Relaxed surfaces of CdZn2SeTe2 (Cc)

Miller indices refer to the conventional cell with roughly a = 7.4 Å, b = 12.8 Å, c = 7.4 Å, beta = 109.2°. A slab's termination, or an adsorbate's site, needn't be the most stable one. Unless it was free, the lattice is the bulk crystal's, which may come from another functional.

A (101) slab (10 Cd, 10 Se, 20 Te and 20 Zn atoms), relaxed in r2SCAN+rVV10 with the first 12 atoms held:
60
Lattice="12.0042 0 0 0 12.8082 0 0 0 23.1503" pbc="T T F"
Se 10.526 1.009 11.478
Se 4.523 5.395 11.478
Cd 0 7.512 11.464
Cd 6.003 11.7 11.464
Zn 11.905 3.026 11.574
Zn 5.903 3.378 11.574
Te 4.393 9.441 11.6
Te 10.395 9.772 11.6
Te 4.475 1.195 11.686
Te 10.477 5.209 11.686
Zn 5.988 7.358 11.669
Zn 11.99 11.855 11.669
Se 4.62 0.99 7.04
Se 10.622 5.414 7.04
Te 10.219 1.278 7.066
Te 4.217 5.126 7.066
Te 10.302 9.373 7.061
Te 4.3 9.839 7.061
Cd 5.514 7.46 7.677
Cd 11.516 11.752 7.677
Zn 5.554 3.043 7.762
Zn 11.556 3.361 7.762
Zn 11.729 7.366 7.852
Zn 5.726 11.847 7.852
Cd 3.131 1.069 9.199
Cd 9.134 5.336 9.199
Se 1.614 7.433 9.338
Zn 3.006 9.481 9.317
Zn 9.008 9.732 9.317
Se 7.616 11.78 9.338
Zn 9.063 0.999 9.418
Zn 3.06 5.405 9.418
Te 7.454 3.102 9.479
Te 1.452 3.302 9.479
Te 7.515 7.581 9.551
Te 1.512 11.631 9.551
Se 7.52 7.432 13.624
Se 1.518 11.781 13.624
Te 1.4 3.073 13.73
Te 7.402 3.331 13.73
Cd 9.148 1.122 13.787
Cd 3.146 5.282 13.787
Te 1.512 7.569 13.824
Zn 8.951 9.437 13.835
Zn 2.949 9.775 13.835
Te 7.515 11.644 13.824
Zn 2.959 0.961 13.873
Zn 8.961 5.443 13.873
Zn 5.458 3.065 15.393
Zn 11.46 3.339 15.393
Zn 11.478 7.338 15.353
Cd 5.617 7.501 15.413
Cd 11.619 11.712 15.413
Zn 5.476 11.874 15.353
Se 4.295 1.049 15.906
Se 10.297 5.355 15.906
Te 10.227 9.43 16.128
Te 4.225 9.783 16.128
Te 10.384 1.206 16.314
Te 4.382 5.198 16.314

A (010) slab (4 Cd, 4 Se, 8 Te and 8 Zn atoms), relaxed in r2SCAN+rVV10:
24
Lattice="7.3331 0 0 -2.4209 6.9971 0 0 0 25.2809" pbc="T T F"
Se 6.128 0.763 7.064
Te 1.424 4.383 7.055
Zn 1.621 6.849 7.725
Cd -0.97 3.233 7.795
Zn 7.198 0.095 9.124
Te 2.333 0.976 9.273
Zn 2.297 3.623 9.406
Te 4.772 4.514 9.643
Te 6.137 1.02 11.385
Se 1.172 4.293 11.536
Cd 1.145 6.939 11.58
Zn -1.211 3.622 11.757
Zn 2.456 3.622 13.524
Se 4.839 4.293 13.744
Cd 4.811 6.939 13.701
Te 2.471 1.02 13.896
Te 1.106 4.514 15.637
Zn 5.963 3.623 15.875
Te 5.999 0.976 16.008
Zn 3.531 0.095 16.157
Cd 2.697 3.233 17.486
Zn -2.045 6.849 17.556
Se 2.461 0.763 18.217
Te 5.09 4.383 18.226

A (13-3) slab (10 Cd, 10 Se, 20 Te and 20 Zn atoms), relaxed in r2SCAN+rVV10 with the first 12 atoms held:
60
Lattice="12.8202 0 0 -4.345 12.0829 0 0 0 23.1242" pbc="T T F"
Zn 9.09 0.663 11.433
Te -1.613 8.205 11.444
Se 2.597 2.325 11.529
Cd 4.724 6.879 11.515
Cd 4.8 0.895 11.556
Te 11.247 2.129 11.564
Te 7.135 2.398 11.609
Zn 9.074 6.682 11.572
Zn 0.684 6.955 11.608
Se 2.619 8.449 11.587
Zn 0.676 0.802 11.685
Te 7.066 8.352 11.692
Te 11.243 2.19 6.915
Te 7.012 8.28 6.921
Te 7.176 2.504 7.072
Te 2.851 8.638 7.085
Se 2.576 2.503 7.241
Se -1.812 8.396 7.19
Cd 4.804 1.287 7.721
Zn 4.848 7.16 7.711
Cd 0.501 7.373 7.708
Zn 0.642 1.253 7.801
Zn 9.135 1.037 7.856
Zn 9.099 7.16 7.921
Cd 11.168 3.753 9.246
Zn -1.669 9.683 9.236
Zn 7.115 3.819 9.345
Te 4.83 5.156 9.312
Cd 6.887 9.818 9.262
Zn 2.652 3.633 9.385
Te 0.5 11.176 9.387
Te 0.655 5.318 9.528
Se 9.04 5.352 9.502
Zn 2.735 9.787 9.45
Se 4.686 11.33 9.452
Te -3.635 11.407 9.489
Te 4.811 11.205 13.58
Zn 2.687 3.619 13.664
Te 4.824 5.148 13.712
Se 9.034 5.334 13.662
Te 0.69 5.358 13.686
Zn 2.658 9.704 13.741
Se -3.783 11.428 13.675
Cd -1.705 9.749 13.848
Zn 7.09 9.908 13.848
Te 0.605 11.352 13.832
Zn 7.083 3.83 13.864
Cd 11.193 3.769 13.89
Zn 0.581 1.094 15.311
Zn 4.98 1.351 15.338
Zn 9.12 7.121 15.261
Cd 9.061 1.191 15.387
Zn 0.644 7.295 15.371
Cd 4.794 7.333 15.386
Se 6.941 2.561 15.93
Se 2.582 8.564 15.881
Te 2.712 2.377 15.972
Te 7.15 8.564 16.097
Te -1.59 8.235 16.216
Te 11.382 2.34 16.308

A (33-1) slab (10 Cd, 10 Se, 20 Te and 20 Zn atoms), relaxed in r2SCAN+rVV10 with the first 12 atoms held:
60
Lattice="7.3971 0 0 -0.1056 20.791 0 0 0 23.1915" pbc="T T F"
Zn 3.282 3.444 11.522
Te 5.717 4.421 11.463
Zn 5.683 7.035 11.478
Te 0.792 7.768 11.498
Te 3.462 11.235 11.626
Te 5.951 14.818 11.629
Zn 0.925 20.771 11.636
Se 3.273 0.981 11.67
Cd 0.779 10.534 11.67
Cd 3.298 14 11.711
Zn 5.936 17.432 11.654
Se 0.821 18.307 11.728
Te 3.339 0.767 6.893
Te 0.731 18.139 6.895
Te 6.091 4.256 7.041
Te 1.258 7.831 7.083
Se 5.762 14.66 7.239
Se 3.494 11.262 7.296
Zn 1.016 20.555 7.692
Cd 3.616 3.336 7.826
Zn 1.408 10.277 7.846
Zn 6.007 16.974 7.759
Cd 6.198 6.875 7.864
Zn 3.742 13.567 7.877
Zn 7.168 3.639 9.349
Zn 4.479 10.36 9.329
Te 6.939 11.311 9.288
Zn 6.862 13.928 9.276
Te 1.966 14.7 9.343
Cd 4.499 0.189 9.386
Zn 2.184 6.959 9.38
Cd 1.871 17.496 9.384
Te 7.199 0.987 9.519
Se 4.475 7.897 9.525
Te 4.59 18.183 9.515
Se 2.09 4.47 9.601
Te 4.381 18.32 13.599
Zn 4.454 0.176 13.731
Te 6.999 0.862 13.656
Te 4.684 7.947 13.736
Te 2.266 4.347 13.787
Se 6.942 11.408 13.841
Se 1.919 14.843 13.813
Zn 1.925 17.347 13.793
Cd 6.958 3.647 13.906
Zn 4.623 10.566 13.909
Zn 7.02 13.888 13.906
Cd 2.02 7.124 13.964
Zn 1.004 10.187 15.302
Zn 3.452 13.708 15.266
Zn 6.219 6.789 15.435
Zn 3.963 3.432 15.481
Cd 6.024 17.168 15.471
Cd 1.235 20.659 15.537
Te 3.232 11.258 16.018
Se 0.78 7.959 16.12
Te 5.736 14.515 16.105
Te 3.784 0.964 16.154
Se 5.948 4.543 16.167
Te 1.125 18.004 16.212

A (010) slab (6 Cd, 6 Se, 12 Te and 12 Zn atoms), relaxed in r2SCAN+rVV10 with the first 14 atoms held:
36
Lattice="7.3331 0 0 -2.4209 6.9971 0 0 0 31.685" pbc="T T F"
Zn -1.127 3.565 11.687
Zn 2.54 3.565 13.594
Se 4.905 4.263 13.65
Cd 4.888 6.888 13.748
Te 2.531 0.961 13.836
Zn 6.082 3.537 15.666
Te 1.203 4.438 15.677
Zn 3.625 0.038 16.019
Te 6.08 0.939 16.008
Te 4.987 4.46 17.849
Cd 2.432 3.39 17.937
Se 2.449 0.765 18.036
Zn 0.083 0.066 18.091
Zn 3.75 0.066 19.998
Se 6.209 0.703 7.051
Te 1.512 4.324 7.052
Zn 1.698 6.795 7.703
Cd -0.892 3.177 7.752
Zn 7.272 0.046 9.122
Te 2.409 0.924 9.249
Zn 2.371 3.57 9.416
Te 4.851 4.459 9.596
Te 6.224 0.954 11.395
Cd 1.234 6.865 11.532
Se 1.262 4.224 11.558
Se 6.139 0.725 20.127
Cd 6.111 3.367 20.153
Te 1.347 4.453 20.29
Te 2.395 0.961 22.089
Zn 7.248 0.072 22.269
Te 4.865 4.423 22.436
Zn 2.395 3.545 22.563
Cd 1.564 6.676 23.933
Zn -0.758 3.297 23.982
Te 6.389 0.826 24.633
Se 1.332 4.201 24.634

A (13-3) slab (16 Cd, 16 Se, 32 Te and 32 Zn atoms), relaxed in r2SCAN+rVV10 with the first 32 atoms held:
96
Lattice="12.8202 0 0 -4.345 12.0829 0 0 0 29.4881" pbc="T T F"
Te 7.135 2.398 11.609
Zn 0.684 6.955 11.608
Zn 0.676 0.802 11.685
Te 7.066 8.352 11.692
Zn 2.676 3.693 13.554
Cd -1.69 9.908 13.637
Te 4.793 11.234 13.565
Cd 11.206 3.924 13.677
Te 4.833 5.159 13.686
Te 0.721 5.428 13.73
Se 9.003 5.355 13.65
Zn 2.659 9.712 13.693
Zn 7.09 9.985 13.729
Se -3.795 11.479 13.708
Zn 7.082 3.832 13.806
Te 0.651 11.382 13.813
Te 2.724 2.181 15.687
Zn 9.082 6.723 15.675
Zn 0.59 0.659 15.814
Cd 9.061 0.855 15.758
Se 6.956 2.426 15.829
Cd 4.792 6.954 15.798
Te -1.581 8.189 15.807
Se 2.589 8.385 15.771
Zn 5.021 0.932 15.85
Te 11.403 2.329 15.934
Zn 0.668 6.862 15.927
Te 7.127 8.458 15.851
Te 9.13 5.211 17.808
Zn 2.668 9.753 17.796
Cd 2.647 3.885 17.879
Se -3.825 11.414 17.893
Te 11.252 2.175 6.859
Te 7.014 8.296 6.916
Te 7.187 2.528 7.085
Se -1.809 8.389 7.148
Te 2.854 8.642 7.055
Se 2.563 2.515 7.218
Cd 4.802 1.324 7.704
Zn 4.851 7.173 7.703
Cd 0.506 7.385 7.712
Zn 9.149 1.051 7.846
Zn 0.64 1.25 7.795
Zn 9.101 7.17 7.908
Cd 11.162 3.768 9.162
Zn -1.672 9.674 9.19
Te 4.828 5.173 9.308
Cd 6.882 9.816 9.268
Te 0.49 11.187 9.338
Zn 2.651 3.645 9.358
Zn 7.118 3.841 9.361
Zn 2.746 9.835 9.394
Te 0.649 5.324 9.531
Se 9.047 5.37 9.498
Te -3.632 11.405 9.492
Se 4.699 11.358 9.455
Te -1.606 8.229 11.414
Zn 9.118 0.679 11.462
Cd 4.786 0.866 11.529
Te 11.263 2.17 11.495
Se 2.592 2.348 11.5
Cd 4.692 6.891 11.522
Se 2.596 8.492 11.522
Zn 9.088 6.681 11.585
Zn 7.005 3.671 17.94
Zn -1.397 3.95 17.967
Se 0.527 5.472 17.976
Cd -1.632 9.949 17.959
Zn 7.058 9.895 18.033
Te 4.813 11.256 18.014
Te 0.709 11.496 17.991
Te 5.005 5.369 18.103
Te 2.731 8.206 19.937
Zn 0.609 0.633 20.022
Se 6.952 2.345 20.041
Se 6.955 8.442 20.038
Te 2.751 2.157 20.078
Te 11.435 2.378 20.069
Zn 0.58 6.707 20.133
Zn 5.006 0.824 20.243
Cd 9.032 6.763 20.211
Te -1.471 8.357 20.248
Cd 9.118 0.804 20.346
Zn 5.015 6.914 20.253
Zn 7.027 4.139 21.635
Zn 6.976 10.184 21.681
Cd 2.637 10.276 21.75
Zn -1.439 10.459 21.728
Zn -1.426 4.315 21.752
Cd 2.721 4.337 21.76
Se 0.514 5.572 22.276
Te -3.718 11.478 22.333
Se 0.527 11.657 22.319
Te 5.065 5.574 22.504
Te 9.148 5.247 22.577
Te 4.955 11.399 22.72

A (101) slab (16 Cd, 16 Se, 32 Te and 32 Zn atoms), relaxed in r2SCAN+rVV10 with the first 32 atoms held:
96
Lattice="12.0042 0 0 0 12.8082 0 0 0 29.5619" pbc="T T F"
Te 4.475 1.195 11.686
Te 10.477 5.209 11.686
Zn 5.988 7.358 11.669
Zn 11.99 11.855 11.669
Cd 8.982 1.108 13.602
Cd 2.98 5.296 13.602
Se 7.503 7.413 13.616
Se 1.501 11.799 13.616
Te 1.37 3.036 13.737
Te 7.372 3.368 13.737
Zn 8.882 9.43 13.711
Zn 2.88 9.782 13.711
Zn 2.965 0.954 13.806
Zn 8.967 5.45 13.806
Te 1.452 7.6 13.823
Te 7.454 11.613 13.823
Cd 5.959 7.512 15.739
Cd 11.961 11.7 15.739
Se 4.48 1.009 15.753
Zn 5.859 3.026 15.848
Zn 11.861 3.378 15.848
Se 10.482 5.395 15.753
Zn 11.946 7.358 15.944
Te 10.351 9.441 15.874
Te 4.349 9.772 15.874
Zn 5.944 11.855 15.944
Te 10.434 1.195 15.96
Te 4.432 5.209 15.96
Cd 2.936 1.108 17.876
Cd 8.938 5.296 17.876
Se 1.457 7.413 17.89
Se 7.459 11.799 17.89
Se 4.595 0.998 7.041
Te 10.214 1.283 7.014
Te 4.212 5.122 7.014
Se 10.597 5.406 7.041
Te 10.292 9.38 7.011
Te 4.29 9.832 7.011
Cd 5.501 7.455 7.655
Cd 11.503 11.757 7.655
Zn 5.538 3.049 7.761
Zn 11.54 3.355 7.761
Zn 11.699 7.37 7.824
Zn 5.696 11.842 7.824
Cd 3.116 1.072 9.206
Cd 9.118 5.332 9.206
Zn 9.039 1.003 9.348
Zn 3.037 5.401 9.348
Se 1.598 7.434 9.291
Zn 2.988 9.485 9.257
Zn 8.99 9.728 9.257
Se 7.6 11.779 9.291
Te 7.432 3.104 9.487
Te 1.429 3.3 9.487
Te 7.498 7.58 9.534
Te 1.496 11.632 9.534
Se 10.488 0.996 11.404
Se 4.486 5.408 11.404
Cd 0.03 7.524 11.44
Cd 6.032 11.688 11.44
Te 4.363 9.443 11.537
Te 10.365 9.769 11.537
Zn 11.881 2.996 11.59
Zn 5.878 3.408 11.59
Zn 2.814 9.456 17.971
Zn 8.816 9.756 17.971
Zn 8.916 0.972 18.076
Te 7.285 3.039 18.077
Te 1.283 3.365 18.077
Zn 2.914 5.432 18.076
Te 7.358 7.591 18.147
Te 1.356 11.622 18.147
Se 10.425 1.03 20.049
Se 4.423 5.374 20.049
Te 4.308 9.491 20.133
Te 10.31 9.722 20.133
Cd 0.075 7.523 20.194
Cd 6.077 11.69 20.194
Te 4.418 1.156 20.258
Zn 11.847 3.036 20.305
Zn 5.845 3.368 20.305
Te 10.42 5.248 20.258
Zn 5.848 7.369 20.331
Zn 11.85 11.843 20.331
Zn 2.374 0.928 21.783
Cd 8.52 1.104 21.836
Cd 2.518 5.3 21.836
Zn 8.376 5.476 21.783
Zn 8.368 9.461 21.802
Zn 2.366 9.751 21.802
Se 7.199 7.457 22.35
Se 1.197 11.755 22.35
Te 1.136 3.021 22.581
Te 7.138 3.383 22.581
Te 1.298 7.615 22.725
Te 7.3 11.597 22.725

A (33-1) slab (16 Cd, 16 Se, 32 Te and 32 Zn atoms), relaxed in r2SCAN+rVV10 with the first 36 atoms held:
96
Lattice="7.3971 0 0 -0.1056 20.791 0 0 0 29.6013" pbc="T T F"
Te 3.462 11.235 11.626
Te 5.951 14.818 11.629
Zn 0.925 20.771 11.636
Se 3.273 0.981 11.67
Cd 0.779 10.534 11.67
Cd 3.298 14 11.711
Zn 5.936 17.432 11.654
Se 0.821 18.307 11.728
Zn 4.483 0.124 13.614
Te 6.989 0.857 13.635
Te 4.411 18.3 13.6
Zn 1.977 17.323 13.659
Cd 6.977 3.623 13.807
Te 2.262 4.323 13.763
Cd 2.098 7.088 13.847
Te 4.751 7.906 13.766
Zn 4.736 10.521 13.791
Zn 7.122 13.859 13.773
Se 1.968 14.861 13.806
Se 7.018 11.396 13.865
Te 3.211 11.389 15.736
Zn 0.777 10.412 15.796
Zn 3.178 14.003 15.751
Te 5.683 14.736 15.771
Te 3.551 0.995 15.902
Zn 3.536 3.609 15.927
Zn 5.922 6.947 15.909
Se 0.768 7.949 15.943
Cd 5.671 17.502 15.944
Te 0.956 18.203 15.9
Cd 0.898 0.176 15.984
Se 5.818 4.484 16.001
Zn 6.974 3.5 17.932
Te 2.012 4.477 17.873
Zn 1.978 7.092 17.887
Te 4.483 7.825 17.908
Te 3.353 0.745 6.886
Te 0.731 18.124 6.891
Te 6.103 4.26 6.995
Te 1.26 7.836 7.054
Se 5.757 14.659 7.237
Se 3.49 11.26 7.295
Zn 1.026 20.54 7.686
Cd 3.642 3.321 7.798
Zn 1.401 10.275 7.842
Zn 6.002 16.972 7.763
Cd 6.209 6.869 7.863
Zn 3.736 13.565 7.875
Zn 7.191 3.619 9.288
Zn 2.211 6.947 9.332
Zn 4.474 10.36 9.329
Te 6.937 11.312 9.293
Zn 6.85 13.932 9.278
Te 1.962 14.694 9.347
Cd 4.493 0.188 9.393
Cd 1.862 17.492 9.386
Te 7.204 0.973 9.508
Se 4.492 7.895 9.529
Te 4.586 18.179 9.523
Se 2.104 4.459 9.56
Te 5.733 4.396 11.393
Te 0.817 7.747 11.444
Zn 3.265 3.461 11.512
Zn 5.691 7.018 11.489
Zn 4.753 0.026 18.04
Cd 4.463 10.614 18.095
Te 7.166 11.292 18.078
Cd 6.988 14.078 18.133
Te 2.276 14.871 18.103
Zn 2.252 17.499 18.059
Se 7.007 1.028 18.156
Se 4.55 18.344 18.222
Te 0.701 18.371 20.019
Te 3.317 0.925 20.056
Zn 0.784 0.222 20.21
Te 5.961 4.406 20.193
Te 0.991 7.999 20.151
Cd 3.249 3.713 20.314
Se 3.255 11.458 20.29
Se 5.638 14.891 20.27
Zn 5.65 17.392 20.279
Cd 5.715 7.188 20.368
Zn 0.938 10.615 20.353
Zn 3.344 13.935 20.374
Zn 4.723 10.239 21.744
Zn 7.177 13.753 21.714
Zn 0.255 3.486 21.894
Zn 2.525 6.844 21.851
Cd 2.353 17.219 21.886
Cd 4.948 20.722 21.943
Se 4.49 8.004 22.539
Te 6.952 11.303 22.465
Te 0.089 1.029 22.61
Se 2.244 4.597 22.58
Te 2.055 14.576 22.563
Te 4.831 18.079 22.676
